Relaxed surfaces of Ir4Ni12BAs5Ge10 (P1)

Miller indices refer to the conventional cell with roughly a = 10.8 Å, b = 6.8 Å, c = 6.8 Å, alpha = 118.8°, beta = 90.0°, gamma = 90.2°. A slab's termination, or an adsorbate's site, needn't be the most stable one. Unless it was free, the lattice is the bulk crystal's, which may come from another functional.

A (001) slab (10 As, 2 B, 20 Ge, 8 Ir and 24 Ni atoms), relaxed in r2SCAN with the first 32 atoms held:
64
Lattice="6.9538 0 0 0.1192 10.7163 0 0 0 25.2292" pbc="T T F"
As 6.247 0.931 5.865
As 2.78 1.711 5.89
As 2.863 7.088 5.908
Ge 6.335 6.365 6.087
Ni 1.355 0.081 6.834
Ni 4.856 2.604 6.806
Ni 1.455 5.417 6.834
Ni 4.896 8.021 6.923
Ni 4.169 0.08 6.972
Ni 0.72 2.547 6.999
Ni 4.207 5.463 7.043
Ni 0.801 7.992 7.097
Ge 2.79 3.675 7.692
Ge 6.26 4.288 7.704
Ge 2.837 9.068 7.729
Ge 6.335 9.758 7.751
Ge 4.571 1.63 8.833
Ge 0.965 1.098 8.892
Ge 1.02 6.324 8.86
Ge 4.399 6.95 8.904
Ir 3.001 0.104 9.647
Ni 6.465 2.737 9.714
Ni 2.992 5.309 9.711
Ir 6.474 7.967 9.705
Ni 2.444 2.711 10.038
Ni 5.921 5.329 10.033
Ir 2.342 8.084 10.071
Ir 6.209 10.693 10.159
As 4.451 3.752 10.807
As 1.005 4.299 10.825
B 0.907 9.448 10.777
Ge 4.47 9.047 10.869
As 2.658 1.033 11.861
As 6.182 1.669 11.903
Ge 2.724 6.44 11.889
As 6.158 6.959 11.911
Ni 0.79 10.568 12.463
Ni 1.188 8.075 12.624
Ni 4.667 0.001 12.668
Ni 1.207 2.654 12.74
Ni 4.68 5.312 12.67
Ni 4.196 2.621 12.887
Ni 0.746 5.415 12.913
Ni 4.291 8.021 13.025
Ge 2.689 9.639 13.709
Ge 6.193 3.819 13.837
Ge 2.695 4.231 13.794
Ge 6.308 9.232 13.782
Ge 4.403 1.209 14.87
Ge 4.471 6.222 14.926
Ge 0.985 6.921 14.884
Ge 0.939 1.759 15.043
Ir 3.075 8.061 15.64
Ir 6.295 0.008 15.754
Ni 2.99 2.856 15.776
Ni 6.496 5.247 15.751
Ir 5.86 8.039 15.836
Ir 2.516 0.029 15.855
Ni 5.854 2.804 15.919
Ni 2.41 5.281 15.87
B 4.502 9.689 16.034
Ge 1.028 8.988 16.655
As 0.971 3.707 16.876
As 4.439 4.399 16.874

A (001) slab (10 As, 2 B, 20 Ge, 8 Ir and 24 Ni atoms), relaxed in r2SCAN with the first 32 atoms held:
64
Lattice="6.9538 0 0 0.1192 10.7163 0 0 0 25.2292" pbc="T T F"
As 0.985 3.685 5.869
As 4.454 4.382 5.862
Ge 1.037 8.978 6.08
B 4.515 9.684 6.7
Ni 5.871 2.786 6.82
Ir 2.524 0.014 6.875
Ni 2.422 5.271 6.856
Ir 5.867 8.026 6.888
Ni 3 2.844 6.977
Ni 6.507 5.231 6.992
Ir 6.441 10.708 7.026
Ir 3.084 8.044 7.089
Ge 0.957 1.748 7.728
Ge 4.482 6.209 7.813
Ge 0.995 6.91 7.847
Ge 4.412 1.185 7.857
Ge 6.198 3.788 8.896
Ge 2.709 4.242 8.936
Ge 6.281 9.167 8.969
Ge 2.686 9.628 9.016
Ni 4.236 8.017 9.719
Ni 4.202 2.628 9.786
Ni 0.726 5.372 9.781
Ni 1.258 2.705 10.073
Ni 4.718 5.289 10.086
Ni 1.212 8.071 10.146
Ni 0.769 10.587 10.124
Ni 4.808 10.715 10.089
As 6.189 1.679 10.845
As 6.161 6.959 10.817
As 2.658 1.01 10.869
Ge 2.721 6.404 10.862
Ge 4.481 9.061 11.847
As 4.464 3.766 11.918
As 1.016 4.273 11.903
B 0.951 9.471 11.974
Ir 6.247 10.689 12.581
Ni 2.502 2.72 12.742
Ni 5.958 5.322 12.718
Ir 2.363 8.074 12.682
Ni 6.407 2.789 13.022
Ni 2.958 5.254 13.017
Ir 6.481 7.978 12.997
Ir 2.915 0.069 13.068
Ge 4.409 6.925 13.816
Ge 0.946 1.169 13.863
Ge 4.537 1.577 13.887
Ge 1.014 6.326 13.876
Ge 6.254 4.288 15.045
Ge 2.833 9.051 15.024
Ge 6.333 9.752 14.98
Ge 2.79 3.673 15.061
Ni 0.792 7.982 15.637
Ni 4.202 5.464 15.696
Ni 4.162 0.069 15.758
Ni 0.714 2.555 15.773
Ni 4.894 8.016 15.801
Ni 1.356 0.083 15.885
Ni 4.855 2.585 15.909
Ni 1.443 5.409 15.903
Ge 6.324 6.362 16.656
As 2.784 1.704 16.849
As 2.854 7.082 16.828
As 6.246 0.918 16.866

A (001) slab with H2O added as an adsorbate (10 As, 2 B, 20 Ge, 2 H, 8 Ir, 24 Ni and 1 O atoms), relaxed in r2SCAN with the first 32 atoms held:
67
Lattice="6.9538 0 0 0.1192 10.7163 0 0 0 25.2292" pbc="T T F"
As 6.247 0.931 5.865
As 2.78 1.711 5.89
As 2.863 7.088 5.908
Ge 6.335 6.365 6.087
Ni 1.355 0.081 6.834
Ni 4.856 2.604 6.806
Ni 1.455 5.417 6.834
Ni 4.896 8.021 6.923
Ni 4.169 0.08 6.972
Ni 0.72 2.547 6.999
Ni 4.207 5.463 7.043
Ni 0.801 7.992 7.097
Ge 2.79 3.675 7.692
Ge 6.26 4.288 7.704
Ge 2.837 9.068 7.729
Ge 6.335 9.758 7.751
Ge 4.571 1.63 8.833
Ge 0.965 1.098 8.892
Ge 1.02 6.324 8.86
Ge 4.399 6.95 8.904
Ir 3.001 0.104 9.647
Ni 6.465 2.737 9.714
Ni 2.992 5.309 9.711
Ir 6.474 7.967 9.705
Ni 2.444 2.711 10.038
Ni 5.921 5.329 10.033
Ir 2.342 8.084 10.071
Ir 6.209 10.693 10.159
As 4.451 3.752 10.807
As 1.005 4.299 10.825
B 0.907 9.448 10.777
Ge 4.47 9.047 10.869
As 2.654 1.027 11.861
As 6.18 1.672 11.9
Ge 2.722 6.447 11.888
As 6.157 6.972 11.918
Ni 0.784 10.571 12.461
Ni 1.194 8.084 12.634
Ni 4.665 0.002 12.657
Ni 1.202 2.642 12.747
Ni 4.677 5.319 12.658
Ni 4.195 2.616 12.89
Ni 0.741 5.416 12.908
Ni 4.276 8.038 13.03
Ge 6.189 3.815 13.822
Ge 2.696 4.25 13.758
Ge 6.3 9.234 13.778
Ge 2.673 9.659 13.76
Ge 4.41 1.169 14.846
Ge 4.465 6.207 14.915
Ge 0.977 6.91 14.877
Ge 0.934 1.72 15.029
Ni 2.991 2.842 15.681
Ni 6.486 5.227 15.747
Ir 3.064 8.029 15.653
Ir 5.852 8.017 15.823
Ir 6.412 10.703 15.77
Ir 2.538 0.016 15.922
Ni 5.847 2.778 15.899
Ni 2.404 5.27 15.855
B 4.501 9.648 16.049
Ge 1.017 8.944 16.666
As 0.975 3.689 16.848
As 4.425 4.361 16.85
O 2.645 0.766 18.229
H 2.125 1.584 18.201
H 3.558 1.064 18.329

A (001) slab with H2O added as an adsorbate (10 As, 2 B, 20 Ge, 2 H, 8 Ir, 24 Ni and 1 O atoms), relaxed in r2SCAN with the first 32 atoms held:
67
Lattice="6.9538 0 0 0.1192 10.7163 0 0 0 25.2292" pbc="T T F"
As 0.985 3.685 5.869
As 4.454 4.382 5.862
Ge 1.037 8.978 6.08
B 4.515 9.684 6.7
Ni 5.871 2.786 6.82
Ir 2.524 0.014 6.875
Ni 2.422 5.271 6.856
Ir 5.867 8.026 6.888
Ni 3 2.844 6.977
Ni 6.507 5.231 6.992
Ir 6.441 10.708 7.026
Ir 3.084 8.044 7.089
Ge 0.957 1.748 7.728
Ge 4.482 6.209 7.813
Ge 0.995 6.91 7.847
Ge 4.412 1.185 7.857
Ge 6.198 3.788 8.896
Ge 2.709 4.242 8.936
Ge 6.281 9.167 8.969
Ge 2.686 9.628 9.016
Ni 4.236 8.017 9.719
Ni 4.202 2.628 9.786
Ni 0.726 5.372 9.781
Ni 1.258 2.705 10.073
Ni 4.718 5.289 10.086
Ni 1.212 8.071 10.146
Ni 0.769 10.587 10.124
Ni 4.808 10.715 10.089
As 6.189 1.679 10.845
As 6.161 6.959 10.817
As 2.658 1.01 10.869
Ge 2.721 6.404 10.862
As 4.39 3.844 11.888
As 0.955 4.192 11.923
Ge 4.459 9.197 11.929
B 0.985 9.369 11.861
Ir 6.463 10.696 12.609
Ni 2.569 2.681 12.685
Ni 5.953 5.329 12.682
Ir 2.377 8.008 12.708
Ni 6.102 2.756 13.047
Ir 6.45 7.987 12.982
Ir 2.555 10.699 13.046
Ni 2.884 5.256 13.064
Ge 4.398 1.237 13.801
Ge 0.939 6.297 13.88
Ge 4.407 6.938 13.906
Ge 0.868 1.519 13.965
Ge 2.703 3.636 15.04
Ge 6.095 4.239 15.007
Ge 6.217 9.7 14.986
Ge 2.695 8.97 15.069
Ni 4.055 5.459 15.739
Ni 0.641 7.885 15.661
Ni 4.002 0.01 15.764
Ni 1.222 0.079 15.813
Ni 4.721 2.489 15.783
Ni 0.594 2.599 15.947
Ni 1.277 5.296 15.89
Ni 4.742 8.011 16.001
Ge 6.174 6.223 16.679
As 2.688 1.671 16.837
As 6.118 0.894 16.855
As 2.59 6.981 16.87
O 4.998 8.691 18.094
H 5.389 9.583 18.074
H 4.114 8.8 18.47

A (001) slab with NH3 added as an adsorbate (10 As, 2 B, 20 Ge, 3 H, 8 Ir, 1 N and 24 Ni atoms), relaxed in r2SCAN with the first 32 atoms held:
68
Lattice="6.9538 0 0 0.1192 10.7163 0 0 0 25.2292" pbc="T T F"
As 6.247 0.931 5.865
As 2.78 1.711 5.89
As 2.863 7.088 5.908
Ge 6.335 6.365 6.087
Ni 1.355 0.081 6.834
Ni 4.856 2.604 6.806
Ni 1.455 5.417 6.834
Ni 4.896 8.021 6.923
Ni 4.169 0.08 6.972
Ni 0.72 2.547 6.999
Ni 4.207 5.463 7.043
Ni 0.801 7.992 7.097
Ge 2.79 3.675 7.692
Ge 6.26 4.288 7.704
Ge 2.837 9.068 7.729
Ge 6.335 9.758 7.751
Ge 4.571 1.63 8.833
Ge 0.965 1.098 8.892
Ge 1.02 6.324 8.86
Ge 4.399 6.95 8.904
Ir 3.001 0.104 9.647
Ni 6.465 2.737 9.714
Ni 2.992 5.309 9.711
Ir 6.474 7.967 9.705
Ni 2.444 2.711 10.038
Ni 5.921 5.329 10.033
Ir 2.342 8.084 10.071
Ir 6.209 10.693 10.159
As 4.451 3.752 10.807
As 1.005 4.299 10.825
B 0.907 9.448 10.777
Ge 4.47 9.047 10.869
As 2.652 1.022 11.86
As 6.182 1.673 11.899
Ge 2.722 6.449 11.889
As 6.158 6.978 11.921
Ni 0.783 10.572 12.46
Ni 1.199 8.086 12.636
Ni 4.667 0.004 12.652
Ni 4.678 5.32 12.656
Ni 1.205 2.636 12.755
Ni 4.193 2.613 12.89
Ni 0.739 5.415 12.906
Ni 4.269 8.045 13.03
Ge 6.188 3.812 13.818
Ge 2.698 4.256 13.751
Ge 6.298 9.239 13.779
Ge 2.667 9.664 13.784
Ge 4.41 1.16 14.837
Ge 4.462 6.207 14.91
Ge 0.976 6.911 14.873
Ge 0.939 1.702 15.036
Ni 2.983 2.837 15.66
Ni 6.484 5.225 15.738
Ir 3.062 8.02 15.667
Ir 5.849 8.017 15.821
Ir 6.408 10.704 15.779
Ni 5.849 2.77 15.894
Ni 2.403 5.268 15.851
Ir 2.564 0.02 15.984
B 4.5 9.632 16.076
Ge 1.012 8.93 16.674
As 0.971 3.692 16.84
As 4.423 4.353 16.84
N 2.721 0.71 18.124
H 3.571 1.255 18.229
H 1.939 1.314 18.362
H 2.87 10.653 18.779

A (001) slab with NH3 added as an adsorbate (10 As, 2 B, 20 Ge, 3 H, 8 Ir, 1 N and 24 Ni atoms), relaxed in r2SCAN with the first 32 atoms held:
68
Lattice="6.9538 0 0 0.1192 10.7163 0 0 0 25.2292" pbc="T T F"
As 6.247 0.931 5.865
As 2.78 1.711 5.89
As 2.863 7.088 5.908
Ge 6.335 6.365 6.087
Ni 1.355 0.081 6.834
Ni 4.856 2.604 6.806
Ni 1.455 5.417 6.834
Ni 4.896 8.021 6.923
Ni 4.169 0.08 6.972
Ni 0.72 2.547 6.999
Ni 4.207 5.463 7.043
Ni 0.801 7.992 7.097
Ge 2.79 3.675 7.692
Ge 6.26 4.288 7.704
Ge 2.837 9.068 7.729
Ge 6.335 9.758 7.751
Ge 4.571 1.63 8.833
Ge 0.965 1.098 8.892
Ge 1.02 6.324 8.86
Ge 4.399 6.95 8.904
Ir 3.001 0.104 9.647
Ni 6.465 2.737 9.714
Ni 2.992 5.309 9.711
Ir 6.474 7.967 9.705
Ni 2.444 2.711 10.038
Ni 5.921 5.329 10.033
Ir 2.342 8.084 10.071
Ir 6.209 10.693 10.159
As 4.451 3.752 10.807
As 1.005 4.299 10.825
B 0.907 9.448 10.777
Ge 4.47 9.047 10.869
As 2.66 1.036 11.864
As 6.175 1.663 11.907
Ge 2.718 6.444 11.886
As 6.158 6.954 11.907
Ni 0.796 10.562 12.466
Ni 1.178 8.069 12.619
Ni 1.201 2.675 12.702
Ni 4.667 5.316 12.654
Ni 4.779 10.714 12.678
Ni 4.204 2.618 12.916
Ni 0.743 5.419 12.914
Ni 4.308 8.012 13.034
Ge 2.696 9.612 13.704
Ge 6.185 3.824 13.81
Ge 2.695 4.24 13.768
Ge 6.298 9.234 13.777
Ge 4.382 1.096 14.927
Ge 4.445 6.227 14.915
Ge 0.964 6.943 14.894
Ge 0.92 1.807 14.977
Ir 6.375 0.027 15.693
Ni 2.987 2.841 15.722
Ni 6.473 5.248 15.721
Ir 3.052 8.062 15.654
Ir 2.399 0.045 15.792
Ni 2.393 5.279 15.845
Ir 5.825 8.038 15.81
Ni 5.823 2.795 15.875
B 4.465 9.695 16.375
Ge 0.998 8.977 16.694
As 0.952 3.71 16.847
As 4.419 4.373 16.852
N 4.481 9.963 17.988
H 4.351 0.249 18.173
H 3.66 9.54 18.422
H 5.326 9.571 18.403

A (001) slab with NH3 added as an adsorbate (10 As, 2 B, 20 Ge, 3 H, 8 Ir, 1 N and 24 Ni atoms), relaxed in r2SCAN with the first 32 atoms held:
68
Lattice="6.9538 0 0 0.1192 10.7163 0 0 0 25.2292" pbc="T T F"
As 0.985 3.685 5.869
As 4.454 4.382 5.862
Ge 1.037 8.978 6.08
B 4.515 9.684 6.7
Ni 5.871 2.786 6.82
Ir 2.524 0.014 6.875
Ni 2.422 5.271 6.856
Ir 5.867 8.026 6.888
Ni 3 2.844 6.977
Ni 6.507 5.231 6.992
Ir 6.441 10.708 7.026
Ir 3.084 8.044 7.089
Ge 0.957 1.748 7.728
Ge 4.482 6.209 7.813
Ge 0.995 6.91 7.847
Ge 4.412 1.185 7.857
Ge 6.198 3.788 8.896
Ge 2.709 4.242 8.936
Ge 6.281 9.167 8.969
Ge 2.686 9.628 9.016
Ni 4.236 8.017 9.719
Ni 4.202 2.628 9.786
Ni 0.726 5.372 9.781
Ni 1.258 2.705 10.073
Ni 4.718 5.289 10.086
Ni 1.212 8.071 10.146
Ni 0.769 10.587 10.124
Ni 4.808 10.715 10.089
As 6.189 1.679 10.845
As 6.161 6.959 10.817
As 2.658 1.01 10.869
Ge 2.721 6.404 10.862
As 4.386 3.849 11.885
As 0.951 4.154 11.931
Ge 4.458 9.236 11.943
B 0.98 9.377 11.86
Ir 6.371 -0.001 12.637
Ni 2.584 2.667 12.709
Ni 5.981 5.314 12.667
Ir 2.381 8.015 12.679
Ni 6.1 2.757 13.031
Ir 6.432 7.988 13
Ir 2.384 0.005 13.06
Ni 2.847 5.222 13.059
Ge 4.395 1.214 13.789
Ge 4.396 6.849 13.808
Ge 0.946 6.322 13.884
Ge 0.873 1.6 14.069
Ge 6.155 4.221 15.045
Ge 2.719 8.971 15.028
Ge 6.287 9.706 14.98
Ge 2.738 3.614 15.077
Ni 4.099 5.449 15.71
Ni 0.692 7.907 15.701
Ni 1.266 0.063 15.839
Ni 4.77 2.437 15.761
Ni 4.809 8.006 15.78
Ni 4.186 10.656 15.761
Ni 1.357 5.349 15.869
Ni 0.653 2.595 16.173
Ge 6.188 6.303 16.656
As 2.734 7.034 16.848
As 6.12 0.775 16.865
As 2.835 1.576 16.867
N 0.536 3.312 18.118
H 6.636 3.85 18.246
H 1.316 3.925 18.337
H 0.538 2.554 18.794
